Relaxed surfaces of LaCO (C2/m)

Miller indices refer to the conventional cell with roughly a = 7.1 Å, b = 4.0 Å, c = 7.4 Å, beta = 95.3°. A slab's termination, or an adsorbate's site, needn't be the most stable one. Unless it was free, the lattice is the bulk crystal's, which may come from another functional.

A (11-1) slab (10 C, 10 La and 10 O atoms), relaxed in r2SCAN+rVV10:
30
Lattice="4.0599 0 0 1.4621 7.9087 0 0 0 30.151" pbc="T T F"
O 1.097 1.819 8.01
C 4.537 5.738 8.355
La 3.121 2.857 8.631
La 2.567 7.614 8.876
C 1.131 4.86 8.968
O 3.113 0.694 9.675
O 3.193 3.273 10.989
C 2.599 7.067 11.536
La 1.152 4.316 11.764
La 3.2 1.089 12.011
C 3.223 6.245 12.24
O 1.156 2.135 12.767
O 1.245 4.67 14.18
C 3.211 0.568 14.767
La 3.264 5.697 14.983
La 1.24 2.497 15.168
C 5.352 7.627 15.384
O 3.259 3.524 15.971
O 3.347 6.059 17.384
C 1.281 1.949 17.911
La 5.364 7.105 18.14
La 3.351 3.878 18.387
C 1.904 1.127 18.615
O 1.311 4.921 19.162
O 1.39 7.5 20.476
C 3.372 3.334 21.183
La 1.936 0.58 21.275
La 1.382 5.337 21.52
C 4.026 2.456 21.796
O 3.407 6.375 22.141

A (201) slab (10 C, 10 La and 10 O atoms), relaxed in r2SCAN+rVV10:
30
Lattice="3.9853 0 0 -1.9926 8.4343 0 0 0 29.7794" pbc="T T F"
O 1.993 6.17 8.032
C 0 2.21 8.646
La 0 7.305 8.593
C 0 0.958 8.737
La 1.993 4.143 9.081
O 0 5.236 9.841
O 0 7.955 10.866
La 0 0.704 11.566
C 1.993 2.682 11.776
C 1.993 3.928 11.881
La 0 5.903 12.118
O 1.993 7.082 12.823
O 0 1.345 13.907
La 1.993 2.504 14.642
C 0 4.492 14.821
C 0 5.735 14.959
La 1.993 7.723 15.137
O 1.993 0.448 15.872
O 1.993 3.145 16.956
La 0 4.324 17.662
C 1.993 6.298 17.898
C 1.993 7.544 18.003
La 1.993 1.088 18.213
O 0 2.272 18.913
O 0 4.99 19.939
La 1.993 6.083 20.698
C 1.993 0.834 21.042
C 0 8.017 21.134
La 0 2.922 21.187
O 1.993 4.057 21.747

A (001) slab (4 C, 4 La and 4 O atoms), relaxed in r2SCAN+rVV10:
12
Lattice="3.9853 0 0 -1.9926 3.5372 0 0 0 28.4186" pbc="T T F"
O 1.993 3.174 7.91
La 0 1.955 8.475
C 1.993 0.784 10.096
C 1.993 0.003 11.073
La 1.993 2.386 12.689
O 0 1.161 13.325
O 1.993 2.377 15.093
La 0 1.152 15.729
C 0 3.535 17.346
C 0 2.753 18.322
La 1.993 1.583 19.944
O 0 0.363 20.509

A (11-1) slab (14 C, 14 La and 14 O atoms), relaxed in r2SCAN+rVV10 with the first 12 atoms held:
42
Lattice="4.0599 0 0 1.4621 7.9087 0 0 0 36.5357" pbc="T T F"
La 1.246 2.479 15.151
C 5.325 7.65 15.439
O 3.263 3.51 15.946
O 3.344 6.05 17.397
C 1.283 1.91 17.905
La 5.362 7.081 18.192
La 3.35 3.845 18.344
C 1.907 1.107 18.631
O 1.307 4.876 19.139
O 1.388 7.415 20.589
C 3.386 3.276 21.097
La 1.944 0.538 21.385
O 1.088 1.839 8.001
C 4.529 5.753 8.342
La 3.112 2.877 8.624
La 2.561 7.632 8.86
C 1.122 4.881 8.964
O 3.106 0.71 9.659
O 3.186 3.289 10.985
C 2.598 7.074 11.521
La 1.144 4.331 11.765
La 3.197 1.099 11.994
C 3.21 6.262 12.247
O 1.154 2.143 12.756
O 1.238 4.679 14.183
C 3.219 0.55 14.737
La 3.257 5.705 14.993
La 1.395 5.221 21.543
C 4.03 2.466 21.799
O 3.413 6.247 22.352
O 2.036 0.874 23.78
C 1.442 4.663 24.289
La 4.052 1.918 24.542
La 3.507 6.594 24.771
C 2.053 3.851 25.015
O 1.466 7.637 25.551
O 4.143 2.307 26.877
C 3.529 6.045 27.571
La 2.09 3.294 27.676
La 0.077 0.14 27.912
C 4.182 5.173 28.194
O 2.102 1.178 28.534

A (201) slab (14 C, 14 La and 14 O atoms), relaxed in r2SCAN+rVV10 with the first 14 atoms held:
42
Lattice="3.9853 0 0 -1.9926 8.4343 0 0 0 35.8783" pbc="T T F"
C 0 4.49 14.84
C 0 5.737 14.939
La 1.993 7.711 15.129
O 1.993 0.444 15.86
O 1.993 3.141 16.968
La 0 4.308 17.7
C 1.993 6.283 17.89
C 1.993 7.529 17.988
La 1.993 1.07 18.179
O 0 2.236 18.91
O 0 4.933 20.018
La 1.993 6.1 20.749
C 0 8.075 20.939
C 1.993 0.887 21.038
O 1.993 6.173 8.029
C 0 2.213 8.639
La 0 7.308 8.588
C 0 0.962 8.732
La 1.993 4.146 9.077
O 0 5.239 9.836
O 0 7.958 10.862
La 0 0.707 11.564
C 1.993 2.685 11.775
C 1.993 3.931 11.879
La 0 5.905 12.112
O 1.993 7.083 12.816
O 0 1.346 13.906
La 1.993 2.507 14.643
La 0 2.87 21.235
O 1.993 4.031 21.972
O 1.993 6.729 23.063
La 0 7.906 23.767
C 0 1.447 23.999
C 0 2.692 24.103
La 1.993 4.67 24.314
O 0 5.853 25.016
O 1.993 0.139 26.043
La 0 1.231 26.802
C 1.993 4.415 27.146
C 1.993 3.164 27.239
La 0 6.504 27.29
O 1.993 7.639 27.849
